Relaxed surfaces of LaPdSe (P63/mmc)

Miller indices refer to the conventional cell with roughly a = 4.5 Å, c = 15.5 Å. A slab's termination, or an adsorbate's site, needn't be the most stable one. Unless it was free, the lattice is the bulk crystal's, which may come from another functional.

A (10-13) slab (32 La, 32 Pd and 32 Se atoms), relaxed in PBEsol with the first 36 atoms held:
96
Lattice="8.72 0 0 2.18 19.5047 0 0 0 27.9353" pbc="T T F"
Pd 4.36 16.274 12.048
Pd 8.72 16.274 12.048
La 2.18 18.35 11.983
La 6.54 18.35 11.983
Se 2.18 1.324 12.205
Se 6.54 1.324 12.205
Se 2.18 10.711 12.718
Se 6.54 10.711 12.718
La 4.36 12.926 12.752
La 8.72 12.926 12.752
Se 2.18 15.141 12.785
Se 6.54 15.141 12.785
Se 4.36 5.023 13.298
Se 8.72 5.023 13.298
La 2.18 7.502 13.52
La 6.54 7.502 13.52
Pd 4.36 9.578 13.455
Pd 8.72 9.578 13.455
Pd 4.36 18.965 13.968
Pd 8.72 18.965 13.968
La 4.36 2.077 14.288
La 8.72 2.077 14.288
Pd 2.18 4.694 14.609
Pd 6.54 4.694 14.609
Pd 2.18 14.081 15.122
Pd 6.54 14.081 15.122
La 4.36 16.158 15.057
La 8.72 16.158 15.057
Se 2.18 18.636 15.279
Se 6.54 18.636 15.279
Se 4.36 8.518 15.791
Se 8.72 8.518 15.791
La 2.18 10.733 15.825
La 6.54 10.733 15.825
Se 4.36 12.948 15.859
Se 8.72 12.948 15.859
Pd 2.18 8.766 8.078
Pd 2.179 4.519 8.237
La 4.113 6.58 8.404
La 8.967 6.583 8.406
La 6.54 1.069 8.834
La 2.182 1.232 8.806
Pd 6.549 9.258 8.953
Se 4.493 3.484 9.067
Se 8.588 3.484 9.072
Pd 6.493 18.73 9.246
Pd 2.228 18.721 9.251
Se 4.37 17.177 9.608
Se 8.712 17.218 9.623
Se 4.385 12.974 9.666
Se 8.697 12.973 9.661
La 6.542 15.041 9.845
La 2.177 15.118 9.809
Se 6.54 7.044 10.178
La 4.134 9.803 10.316
La 8.947 9.804 10.315
Pd 6.541 11.768 10.395
Se 2.18 7.301 10.565
Pd 2.181 12.186 10.636
Pd 4.341 1.602 10.827
Pd 8.74 1.599 10.826
La 6.538 4.235 11.184
La 2.181 4.268 11.194
Pd 4.446 6.929 11.555
Pd 8.634 6.93 11.559
Se 2.179 2.772 16.322
Se 6.54 2.786 16.318
La 8.721 5.349 16.572
La 4.358 5.359 16.558
Pd 2.174 7.468 16.612
Pd 6.545 7.46 16.604
Pd 2.211 16.779 16.981
Pd 6.51 16.812 17.009
La 8.723 19.315 17.424
La 4.356 19.265 17.452
Pd 4.362 2.607 17.667
Pd 8.717 2.596 17.668
Pd 4.361 11.672 17.962
Pd 8.717 11.595 18.053
La 2.025 14.012 18.235
La 6.694 14.019 18.232
Se 8.721 16.375 18.212
Se 4.36 16.241 18.262
La 4.359 8.578 18.776
La 8.721 8.637 18.763
Se 2.235 10.726 18.915
Se 6.484 10.725 18.915
Se 2.166 6.476 19.004
Se 6.553 6.477 19.003
Pd 4.36 4.976 19.273
Pd 8.72 4.956 19.285
Se 4.358 0.71 19.35
Se 8.722 0.706 19.357
La 2.182 3.005 19.672
La 6.537 3.009 19.675
Pd 8.718 13.507 19.992

A (10-12) slab (16 La, 16 Pd and 16 Se atoms), relaxed in PBEsol with the first 18 atoms held:
48
Lattice="4.36 0 0 0 17.5826 0 0 0 29.7085" pbc="T T F"
Se 0 14.904 12.796
Pd 2.18 6.559 13.008
La 0 3.926 13.149
La 2.18 12.717 13.149
Pd 2.18 1.293 13.291
Se 0 10.531 13.503
Pd 2.18 9.544 14.428
Se 0 1.199 14.64
La 0 7.511 14.854
La 2.18 16.302 14.854
Se 2.18 5.031 15.069
Pd 0 14.269 15.281
Se 2.18 13.282 16.205
Pd 0 4.937 16.418
La 2.18 2.304 16.559
La 0 11.096 16.559
Pd 0 17.254 16.701
Se 2.18 8.909 16.913
La 2.18 2.273 7.997
Se 0 4.63 8.002
Pd 0 0.43 8.612
Se 2.18 16.412 9.356
Pd 0 8.497 9.63
La 2.18 5.735 9.8
Pd 0 2.991 9.926
La 0 14.325 9.909
Se 2.18 12.26 10.136
Pd 0 11.306 11.042
Se 2.18 2.9 11.26
La 2.18 9.167 11.335
La 0 0.37 11.371
Se 0 6.655 11.795
Pd 2.18 15.931 11.892
Pd 0 7.881 17.817
Se 2.18 17.158 17.914
La 2.18 5.86 18.338
Se 0 3.33 18.448
La 0 14.646 18.373
Pd 2.18 12.507 18.667
Se 0 11.553 19.572
Pd 2.18 3.239 19.782
La 2.18 9.488 19.799
La 0 0.495 19.909
Pd 2.18 15.316 20.079
Se 0 7.401 20.352
Pd 2.18 5.801 21.097
Se 2.18 1.6 21.706
La 0 3.957 21.712

A (10-14) slab (16 La, 16 Pd and 16 Se atoms), relaxed in PBEsol with the first 24 atoms held:
48
Lattice="4.36 0 0 0 21.9143 0 0 0 25.2169" pbc="T T F"
Pd 0 0.604 10.556
Se 2.18 6.206 10.673
Se 0 11.919 10.896
Pd 2.18 17.521 11.013
La 2.18 3.15 11.241
La 0 8.629 11.241
La 2.18 14.107 11.241
La 0 19.586 11.241
Pd 2.18 10.694 11.468
Se 0 16.295 11.585
Se 2.18 0.094 11.808
Pd 0 5.696 11.925
Pd 2.18 19.916 13.292
Se 0 3.603 13.409
Se 2.18 9.317 13.632
Pd 0 14.918 13.749
La 0 0.548 13.976
La 2.18 6.026 13.976
La 0 11.505 13.976
La 2.18 16.983 13.976
Pd 0 8.091 14.204
Se 2.18 13.693 14.321
Se 0 19.406 14.544
Pd 2.18 3.094 14.661
Se 0 9.037 8.033
Se 2.18 14.479 8.101
Pd 2.18 3.799 8.346
La 2.18 0.42 8.448
La 0 5.827 8.562
La 2.18 11.201 8.571
La 0 16.623 8.648
Pd 0 20.349 8.602
Se 2.18 18.751 8.735
Se 0 2.636 8.965
Pd 0 13.537 8.994
Pd 2.18 8.283 9.23
Pd 0 17.329 15.986
Pd 2.18 12.075 16.223
Se 2.18 1.061 16.252
Se 0 6.861 16.482
Pd 2.18 5.263 16.615
La 2.18 8.989 16.569
La 0 14.411 16.646
La 2.18 19.785 16.655
La 0 3.277 16.769
Pd 0 21.813 16.871
Se 0 11.132 17.115
Se 2.18 16.575 17.184
